Relaxed structures from a DFT study of Si in place of Hf at the 180° domain wall on (010) in polar orthorhombic (Pca21) Hf0.5Zr0.5O2

They can include metastable forms and reference structures, such as a clean host or a free molecule. Learned potentials proposed many of the starting structures, and made any amorphous part.

The defect with the wall at one place (Hf35O144SiZr36), relaxed in r2SCAN+rVV10:
216
Lattice="5.0325 5.3034 0 -5.0325 5.3034 0 -0.0003 -0.0012 45.9899" pbc="T T T"
O -1.258 4.176 0.038
O 3.775 4.176 0.038
O -3.808 6.364 0.02
O 1.224 6.364 0.02
Hf 0.034 2.584 1.218
Hf 0.034 7.888 1.218
Zr -2.432 5.417 1.253
Zr 2.6 5.416 1.253
O -0.766 0.833 2.317
O 1.747 1.988 2.271
O -0.766 6.137 2.317
O 1.747 7.292 2.271
O -0.813 3.512 2.828
O -0.813 8.815 2.828
O -3.333 4.603 2.876
O 1.699 4.603 2.876
Zr -2.516 2.83 3.919
Zr 2.516 2.83 3.919
Hf -0.004 5.197 3.941
Hf -0.004 10.5 3.941
O -1.235 1.502 4.972
O -3.765 6.528 4.969
O 1.267 6.528 4.969
O -1.235 6.806 4.972
O 1.267 3.883 5.299
O -1.233 4.145 5.301
O 3.8 4.145 5.301
O 1.267 9.187 5.299
Hf 0.02 2.528 6.328
Zr -2.495 5.497 6.335
Zr 2.537 5.497 6.335
Hf 0.02 7.832 6.328
O 1.814 1.999 7.335
O 1.814 7.302 7.335
O -0.691 0.773 7.362
O -0.691 6.076 7.362
O -0.691 3.427 8.017
O -3.217 4.648 8.045
O 1.815 4.647 8.045
O -0.691 8.73 8.017
Zr -2.491 2.846 9.038
Zr 2.541 2.846 9.039
Hf 0.022 5.174 9.045
Hf 0.022 10.478 9.045
O -1.222 1.474 10.06
O -3.753 6.547 10.059
O 1.28 6.547 10.058
O -1.222 6.778 10.059
O 1.283 3.896 10.421
O -1.219 4.124 10.42
O 3.814 4.125 10.42
O 1.283 9.199 10.421
Hf 0.032 2.518 11.426
Zr -2.484 5.497 11.432
Zr 2.548 5.498 11.432
Hf 0.031 7.821 11.425
O 1.837 1.998 12.429
O 1.836 7.302 12.429
O -0.67 0.766 12.458
O -0.668 6.067 12.454
O -0.663 3.416 13.124
O -0.664 8.72 13.123
O -3.188 4.649 13.151
O 1.843 4.649 13.15
Zr -2.471 2.841 14.139
Zr 2.562 2.844 14.138
Hf 0.043 5.169 14.143
Hf 0.043 10.471 14.146
O -1.201 1.47 15.166
O -3.736 6.543 15.16
O 1.299 6.542 15.159
O -1.203 6.774 15.155
O 1.301 3.89 15.519
O -1.198 4.119 15.52
O 3.833 4.125 15.522
O 1.302 9.192 15.517
Hf 0.049 2.517 16.524
Zr -2.463 5.492 16.529
Zr 2.561 5.493 16.535
Hf 0.049 7.816 16.528
O 1.841 1.983 17.533
O 1.844 7.293 17.541
O -0.679 0.784 17.589
O -0.658 6.064 17.552
O -0.646 3.414 18.226
O -3.177 4.629 18.234
O 1.856 4.638 18.238
O -0.657 8.72 18.212
Zr -2.424 2.832 19.238
Zr 2.571 2.833 19.235
Hf 0.076 10.461 19.232
Hf 0.066 5.174 19.251
O -3.716 6.509 20.259
O 1.339 6.519 20.275
O -1.172 6.789 20.256
O -1.165 1.502 20.372
O 1.304 3.864 20.586
O 3.855 4.144 20.609
O -1.186 4.168 20.617
O 1.326 9.161 20.586
Zr -2.491 5.489 21.65
Hf 0.073 7.83 21.6
Hf 0.071 2.551 21.69
Zr 2.616 5.494 21.659
O 1.845 2.024 22.583
O -0.797 6.203 22.745
O 1.785 7.247 22.668
O -0.667 0.756 22.933
O 1.674 4.619 23.19
O -0.828 3.478 23.259
O -3.416 4.69 23.281
O -0.606 8.847 23.259
Zr 2.639 2.939 24.212
Si 0.103 10.342 24.151
Zr -2.506 2.824 24.347
Hf 0.021 5.199 24.291
O 0.885 0.959 25.199
O 3.782 4.63 25.257
O 1.248 3.759 25.521
O 1.086 6.462 25.469
O 1.094 9.087 25.469
O -1.338 4.412 25.616
O -1.493 7.054 25.571
O -1.59 1.87 25.879
Zr -2.846 5.485 26.621
Zr 2.494 5.399 26.737
Hf -0.101 2.867 26.816
Hf -0.041 7.974 26.795
O -1.511 8.924 27.82
O 1.106 1.677 27.944
O -4.004 4.357 27.924
O 1.059 4.419 27.947
O -1.467 6.282 28.106
O 1.087 6.999 28.141
O -1.32 3.612 28.229
O 3.56 6.22 28.307
Hf -0.134 5.315 29.324
Zr -2.541 7.887 29.298
Hf 5.007 5.306 29.378
Zr 2.511 7.812 29.442
O 1.181 3.698 30.5
O 3.708 4.149 30.463
O 1.183 9.014 30.519
O -1.313 4.199 30.641
O -3.87 6.398 30.616
O 1.12 6.368 30.715
O -1.372 6.824 30.674
O -1.366 1.473 30.838
Zr 2.409 5.131 31.826
Hf -0.103 8.021 31.822
Hf -0.099 2.791 31.857
Zr -2.66 5.165 31.864
O -1.841 8.619 32.836
O -1.839 3.345 32.911
O 0.69 4.496 32.909
O 0.639 9.804 32.869
O 0.719 1.813 33.449
O -1.797 5.995 33.504
O 3.196 5.966 33.533
O 0.689 7.145 33.482
Hf -0.072 0.112 34.541
Zr -2.574 7.769 34.528
Zr 2.451 7.754 34.543
Hf -0.058 5.418 34.552
O 1.183 3.804 35.572
O -1.315 4.072 35.586
O 3.713 4.06 35.568
O 1.18 9.113 35.567
O -1.316 1.407 35.919
O -3.851 6.464 35.899
O 1.177 6.458 35.924
O -1.322 6.719 35.909
Hf -0.062 2.77 36.935
Zr -2.585 5.11 36.938
Zr 2.454 5.101 36.943
Hf -0.061 8.071 36.934
O -1.847 3.303 37.948
O -1.844 8.606 37.946
O 0.666 4.512 37.977
O 0.658 9.819 37.97
O 0.662 1.863 38.617
O 3.185 5.949 38.648
O -1.845 5.951 38.644
O 0.658 7.171 38.621
Hf -0.058 0.113 39.65
Hf -0.058 5.417 39.65
Zr -2.575 7.753 39.642
Zr 2.456 7.754 39.642
O 1.198 3.798 40.689
O -1.302 4.065 40.69
O 3.73 4.064 40.689
O 1.198 9.103 40.687
O -1.309 1.42 41.016
O -3.84 6.441 41.013
O 1.192 6.44 41.015
O -1.31 6.724 41.016
Hf -0.035 2.748 42.038
Hf -0.035 8.052 42.038
Zr -2.555 5.116 42.06
Zr 2.477 5.115 42.06
O -1.731 3.348 43.114
O -1.731 8.651 43.114
O 0.782 4.427 43.165
O 0.782 9.731 43.164
O 0.725 1.806 43.666
O -1.788 5.959 43.714
O 3.244 5.959 43.714
O 0.724 7.11 43.667
Zr 2.386 2.53 44.724
Zr 2.386 7.834 44.724
Hf -0.077 5.362 44.76
Hf 4.955 5.362 44.76
O -1.274 1.584 45.965
O 1.228 3.772 45.956
O -1.274 6.888 45.965
O 1.228 9.075 45.956
